Relaxed structures: YOI on SiH

In the stack, the two sheets are strained by up to about 3% to share a cell.

The stack (H24I20O20Si24Y20), relaxed in r2SCAN+rVV10:
108
Lattice="7.7762 0 0 0 19.8193 0 0 0 26.6267" pbc="T T F"
H 1.944 3.303 6.997
H 5.832 3.303 6.997
H 0.001 6.604 6.999
H 3.889 6.604 6.999
H 1.944 9.909 7
H 5.832 9.909 7
H 0 13.211 7.001
H 3.888 13.211 7.001
H 1.944 16.515 6.999
H 5.832 16.515 6.999
H 0.001 19.816 6.999
H 3.889 19.816 6.999
Si 1.944 3.296 8.489
Si 5.832 3.296 8.489
Si 0.001 6.598 8.492
Si 3.889 6.598 8.492
Si 1.944 9.902 8.493
Si 5.832 9.902 8.493
Si 0 13.207 8.494
Si 3.888 13.207 8.494
Si 1.944 16.51 8.491
Si 5.832 16.51 8.491
Si 0 19.812 8.491
Si 3.889 19.812 8.491
Si 3.887 2.208 9.208
Si 7.775 2.208 9.208
Si 1.945 5.51 9.219
Si 5.833 5.51 9.219
Si 0 8.812 9.216
Si 3.888 8.812 9.216
Si 1.944 12.117 9.222
Si 5.833 12.117 9.222
Si 0 15.423 9.217
Si 3.888 15.423 9.217
Si 1.945 18.725 9.219
Si 5.833 18.725 9.219
H 3.885 2.205 10.698
H 7.774 2.205 10.698
H 1.946 5.506 10.711
H 5.834 5.506 10.711
H 3.887 8.806 10.708
H 7.775 8.806 10.708
H 1.945 12.114 10.716
H 5.833 12.114 10.716
H 3.887 15.421 10.709
H 7.775 15.421 10.709
H 1.946 18.722 10.712
H 5.834 18.722 10.712
I 0.306 6.118 13.634
I 4.194 6.118 13.634
I 0.312 10.086 13.641
I 4.2 10.086 13.641
I 0.311 14.038 13.639
I 4.199 14.038 13.639
I 0.307 18.006 13.634
I 4.195 18.006 13.634
I 0.315 2.152 13.658
I 4.203 2.152 13.658
Y 2.254 0.17 15.546
Y 6.142 0.17 15.546
Y 2.254 4.135 15.547
Y 6.142 4.135 15.547
Y 2.254 8.098 15.545
Y 6.142 8.098 15.545
Y 2.254 12.062 15.545
Y 6.142 12.062 15.545
Y 2.254 16.025 15.545
Y 6.142 16.025 15.545
O 0.31 0.169 16.642
O 4.198 0.169 16.642
O 2.254 2.152 16.624
O 6.142 2.152 16.624
O 0.31 4.135 16.643
O 4.198 4.135 16.643
O 2.253 6.115 16.622
O 6.141 6.115 16.622
O 0.31 8.098 16.642
O 4.198 8.098 16.642
O 2.254 10.08 16.621
O 6.142 10.08 16.621
O 0.309 12.062 16.644
O 4.197 12.062 16.644
O 2.253 14.044 16.623
O 6.141 14.044 16.623
O 0.309 16.025 16.641
O 4.197 16.025 16.641
O 2.253 18.008 16.622
O 6.141 18.008 16.622
Y 0.31 2.152 17.719
Y 4.198 2.152 17.719
Y 0.31 6.116 17.719
Y 4.198 6.116 17.719
Y 0.31 10.08 17.719
Y 4.198 10.08 17.719
Y 0.31 14.043 17.719
Y 4.198 14.043 17.719
Y 0.31 18.007 17.719
Y 4.198 18.007 17.719
I 2.254 0.17 19.624
I 6.142 0.17 19.624
I 2.254 4.134 19.623
I 6.142 4.134 19.623
I 2.254 8.098 19.623
I 6.142 8.098 19.623
I 2.254 12.062 19.624
I 6.142 12.062 19.624
I 2.254 16.026 19.624
I 6.142 16.026 19.624
